Relaxed structures from a DFT study of the reaction B (adatom) + Ge (top layer) → B (top layer) + Ge (adatom) (incorporation of an adatom) on clean Ge(001)-2×1

They can include metastable forms and reference structures, such as a clean host or a free molecule. Learned potentials proposed many of the starting structures, and made any amorphous part.

A slab (BGe112H32, net moment 1 μB), relaxed in r2SCAN+rVV10 with the first 64 atoms held:
145
Lattice="16.001 0 0 0 16.001 0 0 0 22.5" pbc="T T F"
H 2 0.829 6
H 6 0.829 6
H 10.001 0.829 6
H 14.001 0.829 6
H 2 3.171 6
H 6 3.171 6
H 10.001 3.171 6
H 14.001 3.171 6
H 2 4.829 6
H 6 4.829 6
H 10.001 4.829 6
H 14.001 4.829 6
H 2 7.171 6
H 6 7.171 6
H 10.001 7.171 6
H 14.001 7.171 6
H 2 8.83 6
H 6 8.83 6
H 10.001 8.83 6
H 14.001 8.83 6
H 2 11.172 6
H 6 11.172 6
H 10.001 11.172 6
H 14.001 11.172 6
H 2 12.83 6
H 6 12.83 6
H 10.001 12.83 6
H 14.001 12.83 6
H 2 15.172 6
H 6 15.172 6
H 10.001 15.172 6
H 14.001 15.172 6
Ge 2 2 7
Ge 6 2 7
Ge 10.001 2 7
Ge 14.001 2 7
Ge 2 6 7
Ge 6 6 7
Ge 10.001 6 7
Ge 14.001 6 7
Ge 2 10.001 7
Ge 6 10.001 7
Ge 10.001 10.001 7
Ge 14.001 10.001 7
Ge 2 14.001 7
Ge 6 14.001 7
Ge 10.001 14.001 7
Ge 14.001 14.001 7
Ge 0 2 8.414
Ge 4 2 8.414
Ge 8.001 2 8.414
Ge 12.001 2 8.414
Ge 0 6 8.414
Ge 4 6 8.414
Ge 8.001 6 8.414
Ge 12.001 6 8.414
Ge 0 10.001 8.414
Ge 4 10.001 8.414
Ge 8.001 10.001 8.414
Ge 12.001 10.001 8.414
Ge 0 14.001 8.414
Ge 4 14.001 8.414
Ge 8.001 14.001 8.414
Ge 12.001 14.001 8.414
Ge 4.061 0.003 9.83
Ge 7.984 0.003 9.828
Ge 12.038 0.007 9.841
Ge 15.975 0.001 9.827
Ge 4.004 3.994 9.813
Ge 7.962 4.002 9.823
Ge 12.043 3.985 9.803
Ge 15.942 3.999 9.823
Ge 4.051 8.007 9.811
Ge 7.989 8.003 9.818
Ge 12.078 8.012 9.806
Ge 15.99 8.001 9.823
Ge 4.019 11.996 9.838
Ge 7.944 11.998 9.835
Ge 11.996 11.995 9.837
Ge 15.931 12 9.825
Ge 1.97 3.999 11.147
Ge 10.017 3.98 11.118
Ge 2.032 8.002 11.146
Ge 10.05 8.03 11.11
Ge 1.962 11.999 11.146
Ge 2.023 15.998 11.143
Ge 10.001 0.015 11.186
Ge 9.957 11.97 11.191
Ge 5.97 3.992 11.292
Ge 13.979 3.993 11.331
Ge 6.013 8.024 11.299
Ge 14.033 8.007 11.323
Ge 13.96 11.997 11.331
Ge 6.036 15.999 11.344
Ge 14.015 15.999 11.337
Ge 5.985 11.99 11.355
Ge 10.171 6.006 12.409
Ge 1.985 1.997 12.533
Ge 2.015 6.001 12.535
Ge 1.985 10 12.539
Ge 1.993 14 12.535
Ge 9.992 13.997 12.547
Ge 9.983 2.034 12.582
Ge 9.958 9.96 12.59
Ge 5.941 6.004 12.704
Ge 5.964 2.023 12.795
Ge 13.979 1.996 12.804
Ge 14.01 6.004 12.776
Ge 6.001 9.979 12.832
Ge 13.971 9.997 12.793
Ge 5.999 13.999 12.812
Ge 13.985 13.997 12.795
Ge 8.174 6.031 13.714
Ge 3.888 1.874 14.135
Ge 11.876 1.902 14.138
Ge 0.073 2.131 14.13
Ge 0.091 5.876 14.116
Ge 3.921 6.138 14.147
Ge 11.936 6.143 14.119
Ge 11.891 9.828 14.149
Ge 3.896 9.87 14.134
Ge 0.063 10.131 14.127
Ge 0.076 13.872 14.127
Ge 8.09 13.851 14.148
Ge 3.902 14.132 14.133
Ge 11.899 14.111 14.141
Ge 8.04 2.106 14.183
Ge 8.093 10.04 14.207
Ge 0.975 0.001 14.916
Ge 3.005 4.009 14.918
Ge 0.976 8.006 14.916
Ge 3 12.001 14.919
Ge 11.001 11.967 14.912
Ge 9.024 15.977 14.988
Ge 11.372 4.045 15.262
Ge 8.847 4.168 15.382
Ge 8.812 7.885 15.381
Ge 11.413 0.004 15.735
Ge 0.613 4.009 15.738
Ge 0.609 12 15.74
Ge 3.367 0 15.751
Ge 11.41 7.946 15.775
Ge 3.368 8.009 15.757
Ge 8.631 11.971 15.771
B 8.288 6.034 15.877

A slab (BGe112H32, net moment 1 μB), relaxed in r2SCAN+rVV10 with the first 64 atoms held:
145
Lattice="16.001 0 0 0 16.001 0 0 0 22.5" pbc="T T F"
H 2 0.829 6
H 6 0.829 6
H 10.001 0.829 6
H 14.001 0.829 6
H 2 3.171 6
H 6 3.171 6
H 10.001 3.171 6
H 14.001 3.171 6
H 2 4.829 6
H 6 4.829 6
H 10.001 4.829 6
H 14.001 4.829 6
H 2 7.171 6
H 6 7.171 6
H 10.001 7.171 6
H 14.001 7.171 6
H 2 8.83 6
H 6 8.83 6
H 10.001 8.83 6
H 14.001 8.83 6
H 2 11.172 6
H 6 11.172 6
H 10.001 11.172 6
H 14.001 11.172 6
H 2 12.83 6
H 6 12.83 6
H 10.001 12.83 6
H 14.001 12.83 6
H 2 15.172 6
H 6 15.172 6
H 10.001 15.172 6
H 14.001 15.172 6
Ge 2 2 7
Ge 6 2 7
Ge 10.001 2 7
Ge 14.001 2 7
Ge 2 6 7
Ge 6 6 7
Ge 10.001 6 7
Ge 14.001 6 7
Ge 2 10.001 7
Ge 6 10.001 7
Ge 10.001 10.001 7
Ge 14.001 10.001 7
Ge 2 14.001 7
Ge 6 14.001 7
Ge 10.001 14.001 7
Ge 14.001 14.001 7
Ge 0 2 8.414
Ge 4 2 8.414
Ge 8.001 2 8.414
Ge 12.001 2 8.414
Ge 0 6 8.414
Ge 4 6 8.414
Ge 8.001 6 8.414
Ge 12.001 6 8.414
Ge 0 10.001 8.414
Ge 4 10.001 8.414
Ge 8.001 10.001 8.414
Ge 12.001 10.001 8.414
Ge 0 14.001 8.414
Ge 4 14.001 8.414
Ge 8.001 14.001 8.414
Ge 12.001 14.001 8.414
Ge 0.005 0.005 9.837
Ge 4.057 0.003 9.835
Ge 7.981 0.004 9.838
Ge 12.07 0.001 9.825
Ge 4.012 3.997 9.818
Ge 7.95 3.994 9.811
Ge 12.011 3.999 9.823
Ge 15.924 3.989 9.806
Ge 4.038 7.999 9.823
Ge 7.995 8.006 9.813
Ge 12.059 8.002 9.823
Ge 15.959 8.015 9.803
Ge 4.018 11.998 9.828
Ge 7.94 11.998 9.831
Ge 12.026 12 9.826
Ge 15.964 11.994 9.841
Ge 10.038 0.001 11.146
Ge 1.952 3.972 11.11
Ge 9.969 3.999 11.146
Ge 1.983 8.019 11.119
Ge 10.03 8.002 11.147
Ge 9.977 12.003 11.144
Ge 2.044 0.03 11.191
Ge 2 11.983 11.186
Ge 14.042 0.005 11.331
Ge 5.988 3.977 11.299
Ge 13.968 3.995 11.323
Ge 6.031 8.01 11.293
Ge 14.023 8.007 11.331
Ge 5.965 12.003 11.344
Ge 13.986 12.002 11.336
Ge 6.016 0.01 11.355
Ge 1.827 5.994 12.411
Ge 10.016 2.001 12.538
Ge 9.986 6.001 12.535
Ge 10.017 10.005 12.533
Ge 2.007 14.003 12.546
Ge 10.009 14.001 12.535
Ge 2.042 2.041 12.59
Ge 2.015 9.965 12.582
Ge 6.059 5.996 12.704
Ge 6 2.022 12.832
Ge 14.031 2.004 12.792
Ge 13.992 5.997 12.777
Ge 6.036 9.978 12.796
Ge 14.022 10.005 12.803
Ge 6.002 14.003 12.813
Ge 14.015 14.005 12.793
Ge 3.826 5.972 13.714
Ge 11.937 1.871 14.127
Ge 8.105 2.13 14.133
Ge 0.109 2.174 14.149
Ge 0.063 5.861 14.122
Ge 8.079 5.863 14.146
Ge 11.909 6.125 14.116
Ge 11.928 9.869 14.131
Ge 0.122 10.093 14.139
Ge 8.114 10.127 14.135
Ge 0.1 13.891 14.139
Ge 8.099 13.87 14.134
Ge 3.91 14.15 14.147
Ge 11.926 14.13 14.128
Ge 3.908 1.963 14.206
Ge 3.958 9.894 14.183
Ge 0.998 0.035 14.91
Ge 9.002 -0.001 14.918
Ge 11.025 3.995 14.915
Ge 8.996 7.991 14.918
Ge 11.03 12 14.919
Ge 2.971 12.025 14.986
Ge 0.625 7.955 15.273
Ge 3.187 4.118 15.38
Ge 3.15 7.833 15.382
Ge 11.392 0.001 15.74
Ge 11.388 7.992 15.739
Ge 0.581 11.995 15.733
Ge 3.368 0.031 15.768
Ge 8.632 3.992 15.755
Ge 0.59 4.056 15.775
Ge 8.637 12.001 15.75
B 3.714 5.967 15.877

A slab (BGe112H32, net moment 1 μB), relaxed in r2SCAN+rVV10 with the first 64 atoms held:
145
Lattice="16.001 0 0 0 16.001 0 0 0 22.5" pbc="T T F"
H 2 0.829 6
H 6 0.829 6
H 10.001 0.829 6
H 14.001 0.829 6
H 2 3.171 6
H 6 3.171 6
H 10.001 3.171 6
H 14.001 3.171 6
H 2 4.829 6
H 6 4.829 6
H 10.001 4.829 6
H 14.001 4.829 6
H 2 7.171 6
H 6 7.171 6
H 10.001 7.171 6
H 14.001 7.171 6
H 2 8.83 6
H 6 8.83 6
H 10.001 8.83 6
H 14.001 8.83 6
H 2 11.172 6
H 6 11.172 6
H 10.001 11.172 6
H 14.001 11.172 6
H 2 12.83 6
H 6 12.83 6
H 10.001 12.83 6
H 14.001 12.83 6
H 2 15.172 6
H 6 15.172 6
H 10.001 15.172 6
H 14.001 15.172 6
Ge 2 2 7
Ge 6 2 7
Ge 10.001 2 7
Ge 14.001 2 7
Ge 2 6 7
Ge 6 6 7
Ge 10.001 6 7
Ge 14.001 6 7
Ge 2 10.001 7
Ge 6 10.001 7
Ge 10.001 10.001 7
Ge 14.001 10.001 7
Ge 2 14.001 7
Ge 6 14.001 7
Ge 10.001 14.001 7
Ge 14.001 14.001 7
Ge 0 2 8.414
Ge 4 2 8.414
Ge 8.001 2 8.414
Ge 12.001 2 8.414
Ge 0 6 8.414
Ge 4 6 8.414
Ge 8.001 6 8.414
Ge 12.001 6 8.414
Ge 0 10.001 8.414
Ge 4 10.001 8.414
Ge 8.001 10.001 8.414
Ge 12.001 10.001 8.414
Ge 0 14.001 8.414
Ge 4 14.001 8.414
Ge 8.001 14.001 8.414
Ge 12.001 14.001 8.414
Ge 4.053 0.001 9.82
Ge 7.989 0.005 9.834
Ge 12.051 0.004 9.833
Ge 15.975 0.001 9.829
Ge 4.009 3.998 9.816
Ge 7.941 3.999 9.821
Ge 12.018 3.994 9.813
Ge 15.953 3.993 9.808
Ge -0.001 8.008 9.818
Ge 4.079 7.999 9.834
Ge 7.99 7.999 9.833
Ge 12.049 8.006 9.829
Ge 4.005 12.003 9.822
Ge 7.943 12.001 9.83
Ge 12.011 12.002 9.822
Ge 15.928 11.997 9.829
Ge 2.023 -0.001 11.143
Ge 1.972 3.999 11.143
Ge 9.981 4 11.131
Ge 2.041 8.004 11.143
Ge 1.959 12 11.144
Ge 10.026 0.015 11.178
Ge 10.024 7.989 11.173
Ge 9.98 11.977 11.154
Ge 14.014 0.002 11.342
Ge 5.964 3.982 11.31
Ge 13.99 3.974 11.291
Ge 14.036 8.02 11.304
Ge 5.961 12.009 11.319
Ge 13.954 11.99 11.342
Ge 6.022 15.99 11.32
Ge 6.047 7.987 11.359
Ge 1.983 1.999 12.531
Ge 2.027 6.001 12.528
Ge 10.018 5.973 12.527
Ge 1.987 10.001 12.537
Ge 1.986 14 12.533
Ge 9.98 13.992 12.538
Ge 9.957 2.043 12.581
Ge 9.952 9.988 12.576
Ge 14.084 5.992 12.687
Ge 5.979 1.993 12.778
Ge 13.978 2.009 12.802
Ge 6.018 5.949 12.803
Ge 5.987 10.026 12.79
Ge 13.97 9.985 12.819
Ge 5.987 14.005 12.794
Ge 13.985 13.994 12.796
Ge 12.038 6.006 13.995
Ge 3.897 1.869 14.119
Ge 0.07 2.133 14.125
Ge 0.108 5.87 14.106
Ge 8.154 5.912 14.107
Ge 3.931 6.123 14.133
Ge 3.903 9.878 14.128
Ge 0.072 10.129 14.136
Ge 8.065 10.236 14.14
Ge 0.072 13.872 14.129
Ge 8.073 13.912 14.131
Ge 3.896 14.133 14.13
Ge 11.894 14.121 14.128
Ge 11.882 1.927 14.162
Ge 8.038 2.166 14.173
Ge 11.859 9.9 14.187
Ge 0.968 0.003 14.914
Ge 9.011 0.055 14.879
Ge 3.004 3.999 14.911
Ge 0.99 8.001 14.909
Ge 2.997 12.003 14.917
Ge 11.057 4.063 15.043
Ge 10.949 12.028 14.98
Ge 8.368 8.091 15.239
Ge 11.394 7.817 15.512
Ge 3.359 0.006 15.741
Ge 11.373 0.009 15.729
Ge 0.611 4.005 15.735
Ge 3.384 7.999 15.74
Ge 0.606 12.003 15.746
Ge 8.568 12.072 15.795
B 9.685 6.983 16.192
Ge 9.02 4.949 16.343

A slab (BGe112H32, net moment 1 μB), relaxed in r2SCAN+rVV10 with the first 64 atoms held:
145
Lattice="16.001 0 0 0 16.001 0 0 0 22.5" pbc="T T F"
H 2 0.829 6
H 6 0.829 6
H 10.001 0.829 6
H 14.001 0.829 6
H 2 3.171 6
H 6 3.171 6
H 10.001 3.171 6
H 14.001 3.171 6
H 2 4.829 6
H 6 4.829 6
H 10.001 4.829 6
H 14.001 4.829 6
H 2 7.171 6
H 6 7.171 6
H 10.001 7.171 6
H 14.001 7.171 6
H 2 8.83 6
H 6 8.83 6
H 10.001 8.83 6
H 14.001 8.83 6
H 2 11.172 6
H 6 11.172 6
H 10.001 11.172 6
H 14.001 11.172 6
H 2 12.83 6
H 6 12.83 6
H 10.001 12.83 6
H 14.001 12.83 6
H 2 15.172 6
H 6 15.172 6
H 10.001 15.172 6
H 14.001 15.172 6
Ge 2 2 7
Ge 6 2 7
Ge 10.001 2 7
Ge 14.001 2 7
Ge 2 6 7
Ge 6 6 7
Ge 10.001 6 7
Ge 14.001 6 7
Ge 2 10.001 7
Ge 6 10.001 7
Ge 10.001 10.001 7
Ge 14.001 10.001 7
Ge 2 14.001 7
Ge 6 14.001 7
Ge 10.001 14.001 7
Ge 14.001 14.001 7
Ge 0 2 8.414
Ge 4 2 8.414
Ge 8.001 2 8.414
Ge 12.001 2 8.414
Ge 0 6 8.414
Ge 4 6 8.414
Ge 8.001 6 8.414
Ge 12.001 6 8.414
Ge 0 10.001 8.414
Ge 4 10.001 8.414
Ge 8.001 10.001 8.414
Ge 12.001 10.001 8.414
Ge 0 14.001 8.414
Ge 4 14.001 8.414
Ge 8.001 14.001 8.414
Ge 12.001 14.001 8.414
Ge 4.073 0.004 9.829
Ge 7.989 -0.001 9.822
Ge 12.057 0 9.83
Ge 4.001 3.992 9.818
Ge 7.951 3.995 9.83
Ge 12.009 4.002 9.833
Ge 15.921 4.002 9.834
Ge 4.049 8.008 9.808
Ge 7.984 8.007 9.814
Ge 12.059 8.002 9.821
Ge 15.992 8.002 9.815
Ge 4.027 12 9.829
Ge 7.95 11.996 9.834
Ge 12.012 11.996 9.833
Ge 15.949 12 9.818
Ge 15.995 15.999 9.822
Ge 2.04 0 11.144
Ge 1.958 3.997 11.143
Ge 2.029 8 11.141
Ge 10.022 8.001 11.134
Ge 1.977 12.002 11.142
Ge 10.02 0.024 11.153
Ge 9.976 4.013 11.175
Ge 9.975 11.986 11.179
Ge 6.046 0.009 11.342
Ge 5.964 3.98 11.304
Ge 6.012 8.027 11.291
Ge 14.037 8.019 11.309
Ge 5.988 11.999 11.344
Ge 13.98 12.012 11.316
Ge 14.039 15.996 11.317
Ge 13.952 4.015 11.359
Ge 2.011 1.999 12.536
Ge 1.973 5.999 12.528
Ge 9.984 6.027 12.531
Ge 2.016 10.001 12.528
Ge 2.01 14.001 12.532
Ge 10.021 14.011 12.536
Ge 10.047 2.012 12.574
Ge 10.049 9.958 12.585
Ge 5.916 6.008 12.686
Ge 6.029 2.014 12.819
Ge 14.01 1.977 12.789
Ge 13.98 6.053 12.803
Ge 6.024 9.992 12.804
Ge 14.02 10.009 12.774
Ge 6.016 14.007 12.799
Ge 14.012 13.998 12.789
Ge 7.961 5.992 13.996
Ge 11.933 1.766 14.138
Ge 3.925 1.872 14.135
Ge 0.093 2.125 14.126
Ge 0.067 5.879 14.13
Ge 3.891 6.132 14.107
Ge 11.848 6.085 14.114
Ge 3.928 9.869 14.124
Ge 0.1 10.132 14.113
Ge 0.098 13.87 14.126
Ge 8.11 13.877 14.131
Ge 3.924 14.131 14.129
Ge 11.93 14.088 14.127
Ge 8.14 2.093 14.185
Ge 11.968 9.824 14.181
Ge 8.122 10.071 14.164
Ge 0.996 -0.001 14.916
Ge 3.008 4.001 14.908
Ge 0.993 8.004 14.908
Ge 10.997 11.941 14.872
Ge 3.022 11.999 14.909
Ge 8.939 7.935 15.05
Ge 9.057 15.969 14.984
Ge 11.623 3.908 15.245
Ge 8.603 4.176 15.507
Ge 3.386 -0.001 15.744
Ge 0.614 4.003 15.738
Ge 3.385 7.999 15.734
Ge 0.632 11.995 15.736
Ge 8.641 11.988 15.729
Ge 11.441 15.929 15.793
B 10.301 5.006 16.204
Ge 10.969 7.037 16.353

A slab (BGe112H32, net moment 1 μB), relaxed in r2SCAN+rVV10 with the first 64 atoms held:
145
Lattice="16.001 0 0 0 16.001 0 0 0 22.5" pbc="T T F"
H 2 0.829 6
H 6 0.829 6
H 10.001 0.829 6
H 14.001 0.829 6
H 2 3.171 6
H 6 3.171 6
H 10.001 3.171 6
H 14.001 3.171 6
H 2 4.829 6
H 6 4.829 6
H 10.001 4.829 6
H 14.001 4.829 6
H 2 7.171 6
H 6 7.171 6
H 10.001 7.171 6
H 14.001 7.171 6
H 2 8.83 6
H 6 8.83 6
H 10.001 8.83 6
H 14.001 8.83 6
H 2 11.172 6
H 6 11.172 6
H 10.001 11.172 6
H 14.001 11.172 6
H 2 12.83 6
H 6 12.83 6
H 10.001 12.83 6
H 14.001 12.83 6
H 2 15.172 6
H 6 15.172 6
H 10.001 15.172 6
H 14.001 15.172 6
Ge 2 2 7
Ge 6 2 7
Ge 10.001 2 7
Ge 14.001 2 7
Ge 2 6 7
Ge 6 6 7
Ge 10.001 6 7
Ge 14.001 6 7
Ge 2 10.001 7
Ge 6 10.001 7
Ge 10.001 10.001 7
Ge 14.001 10.001 7
Ge 2 14.001 7
Ge 6 14.001 7
Ge 10.001 14.001 7
Ge 14.001 14.001 7
Ge 0 2 8.414
Ge 4 2 8.414
Ge 8.001 2 8.414
Ge 12.001 2 8.414
Ge 0 6 8.414
Ge 4 6 8.414
Ge 8.001 6 8.414
Ge 12.001 6 8.414
Ge 0 10.001 8.414
Ge 4 10.001 8.414
Ge 8.001 10.001 8.414
Ge 12.001 10.001 8.414
Ge 0 14.001 8.414
Ge 4 14.001 8.414
Ge 8.001 14.001 8.414
Ge 12.001 14.001 8.414
Ge 4.065 0.001 9.824
Ge 7.994 -0.001 9.834
Ge 4.026 4.004 9.833
Ge 7.939 4.004 9.83
Ge 12.012 4.003 9.83
Ge 15.937 4.002 9.829
Ge 0.006 7.995 9.813
Ge 4.06 7.999 9.814
Ge 7.968 7.994 9.811
Ge 12.064 8.003 9.809
Ge 4.024 11.998 9.829
Ge 7.929 12.005 9.818
Ge 12.011 12 9.825
Ge 15.954 12.007 9.812
Ge 12.051 15.998 9.837
Ge 15.978 15.998 9.835
Ge 2.032 -0.001 11.144
Ge 1.972 3.999 11.143
Ge 2.04 8 11.148
Ge 10.023 7.981 11.099
Ge 1.975 12.001 11.143
Ge 9.957 12.032 11.136
Ge 9.97 3.993 11.157
Ge 10.029 15.987 11.183
Ge 6.032 0.004 11.332
Ge 13.965 3.997 11.342
Ge 6.012 7.996 11.318
Ge 14.044 7.983 11.289
Ge 5.978 11.994 11.344
Ge 13.989 12.025 11.301
Ge 5.984 4.021 11.354
Ge 14.015 15.988 11.352
Ge 9.862 9.99 12.44
Ge 2.001 2 12.534
Ge 2.013 5.997 12.535
Ge 10 6.017 12.52
Ge 2.003 10.003 12.535
Ge 2.003 14 12.535
Ge 9.992 2.003 12.56
Ge 10.012 13.985 12.588
Ge 14.091 9.998 12.695
Ge 6.007 2.008 12.796
Ge 13.997 1.996 12.807
Ge 6.043 6.029 12.818
Ge 14.027 6.017 12.792
Ge 6.021 9.978 12.789
Ge 6.013 14.004 12.79
Ge 13.985 13.981 12.828
Ge 11.908 9.975 13.8
Ge 3.916 1.878 14.126
Ge 0.091 2.126 14.132
Ge 0.104 5.867 14.134
Ge 3.932 6.139 14.128
Ge 11.926 6.058 14.122
Ge 3.925 9.873 14.117
Ge 0.097 10.129 14.142
Ge 0.092 13.863 14.131
Ge 3.922 14.134 14.122
Ge 11.91 1.838 14.153
Ge 8.082 2.163 14.158
Ge 8.146 6.133 14.169
Ge 8.092 9.896 14.172
Ge 8.077 13.825 14.16
Ge 11.89 14.038 14.192
B 8.82 8.028 14.637
Ge 3.023 4.011 14.914
Ge 0.998 7.997 14.917
Ge 3.03 12.003 14.913
Ge 0.991 15.995 14.914
Ge 8.969 15.988 14.921
Ge 10.98 3.963 14.953
Ge 10.879 8.077 15.137
Ge 11.045 11.886 15.17
Ge 3.381 0.003 15.737
Ge 0.63 3.995 15.748
Ge 8.595 4.125 15.718
Ge 3.384 8.01 15.739
Ge 8.526 11.851 15.753
Ge 0.635 12.002 15.752
Ge 11.348 15.963 15.753
Ge 11.999 9.896 16.442

A slab (BGe112H32, net moment 1 μB), relaxed in r2SCAN+rVV10 with the first 64 atoms held:
145
Lattice="16.001 0 0 0 16.001 0 0 0 22.5" pbc="T T F"
H 2 0.829 6
H 6 0.829 6
H 10.001 0.829 6
H 14.001 0.829 6
H 2 3.171 6
H 6 3.171 6
H 10.001 3.171 6
H 14.001 3.171 6
H 2 4.829 6
H 6 4.829 6
H 10.001 4.829 6
H 14.001 4.829 6
H 2 7.171 6
H 6 7.171 6
H 10.001 7.171 6
H 14.001 7.171 6
H 2 8.83 6
H 6 8.83 6
H 10.001 8.83 6
H 14.001 8.83 6
H 2 11.172 6
H 6 11.172 6
H 10.001 11.172 6
H 14.001 11.172 6
H 2 12.83 6
H 6 12.83 6
H 10.001 12.83 6
H 14.001 12.83 6
H 2 15.172 6
H 6 15.172 6
H 10.001 15.172 6
H 14.001 15.172 6
Ge 2 2 7
Ge 6 2 7
Ge 10.001 2 7
Ge 14.001 2 7
Ge 2 6 7
Ge 6 6 7
Ge 10.001 6 7
Ge 14.001 6 7
Ge 2 10.001 7
Ge 6 10.001 7
Ge 10.001 10.001 7
Ge 14.001 10.001 7
Ge 2 14.001 7
Ge 6 14.001 7
Ge 10.001 14.001 7
Ge 14.001 14.001 7
Ge 0 2 8.414
Ge 4 2 8.414
Ge 8.001 2 8.414
Ge 12.001 2 8.414
Ge 0 6 8.414
Ge 4 6 8.414
Ge 8.001 6 8.414
Ge 12.001 6 8.414
Ge 0 10.001 8.414
Ge 4 10.001 8.414
Ge 8.001 10.001 8.414
Ge 12.001 10.001 8.414
Ge 0 14.001 8.414
Ge 4 14.001 8.414
Ge 8.001 14.001 8.414
Ge 12.001 14.001 8.414
Ge 4.021 0.001 9.828
Ge 4.062 4.004 9.827
Ge 7.981 4.003 9.825
Ge 12.053 4.006 9.834
Ge 15.971 4.005 9.838
Ge 4.01 7.998 9.815
Ge 7.939 7.996 9.814
Ge 12.031 7.997 9.806
Ge 15.958 7.99 9.807
Ge 4.064 12 9.825
Ge 7.972 12.008 9.82
Ge 12.047 11.999 9.825
Ge 15.999 12.009 9.814
Ge 7.959 15.995 9.842
Ge 12.01 15.999 9.835
Ge 15.933 15.998 9.831
Ge 1.97 0.001 11.143
Ge 2.028 4.002 11.145
Ge 1.972 7.999 11.144
Ge 9.986 7.982 11.107
Ge 2.034 12.002 11.146
Ge 10.007 12.03 11.145
Ge 10.015 4.004 11.158
Ge 9.987 15.981 11.196
Ge 5.981 0.002 11.337
Ge 6.031 4.013 11.338
Ge 5.964 8 11.307
Ge 13.999 7.964 11.29
Ge 6.025 11.999 11.338
Ge 14.037 12.018 11.295
Ge 13.961 15.997 11.347
Ge 14.009 4.017 11.362
Ge 9.911 9.992 12.45
Ge 2.001 2.001 12.532
Ge 10.006 2.006 12.547
Ge 2.006 6.002 12.537
Ge 10.069 6.02 12.537
Ge 1.988 10 12.533
Ge 2 14.004 12.534
Ge 10 13.974 12.608
Ge 14.065 9.987 12.673
Ge 6.004 2.012 12.795
Ge 13.997 2.001 12.807
Ge 6.013 6.027 12.793
Ge 13.974 6.023 12.841
Ge 5.985 9.977 12.775
Ge 6.003 14.004 12.799
Ge 13.999 13.982 12.812
Ge 11.922 10.001 13.832
Ge 0.092 1.874 14.131
Ge 8.096 1.934 14.137
Ge 3.914 2.13 14.128
Ge 11.909 2.136 14.146
Ge 3.923 5.877 14.131
Ge 0.089 6.137 14.131
Ge 8.106 6.227 14.139
Ge 8.072 9.848 14.101
Ge 0.068 9.868 14.127
Ge 3.905 10.123 14.117
Ge 3.913 13.867 14.128
Ge 0.091 14.13 14.131
Ge 8.085 14.066 14.146
Ge 11.873 5.998 14.21
Ge 11.933 13.862 14.223
B 8.916 8.052 14.671
Ge 0.991 4.007 14.916
Ge 9.063 4.086 14.914
Ge 3.005 8 14.917
Ge 0.977 11.994 14.912
Ge 3.017 15.998 14.915
Ge 10.976 0.007 14.951
Ge 10.937 8.093 15.248
Ge 8.659 11.933 15.296
Ge 11.144 11.812 15.458
Ge 0.626 0.001 15.744
Ge 8.59 0.005 15.718
Ge 3.382 4.002 15.74
Ge 11.419 4.045 15.748
Ge 0.61 8.005 15.748
Ge 3.371 11.99 15.737
Ge 12.406 9.827 16.361
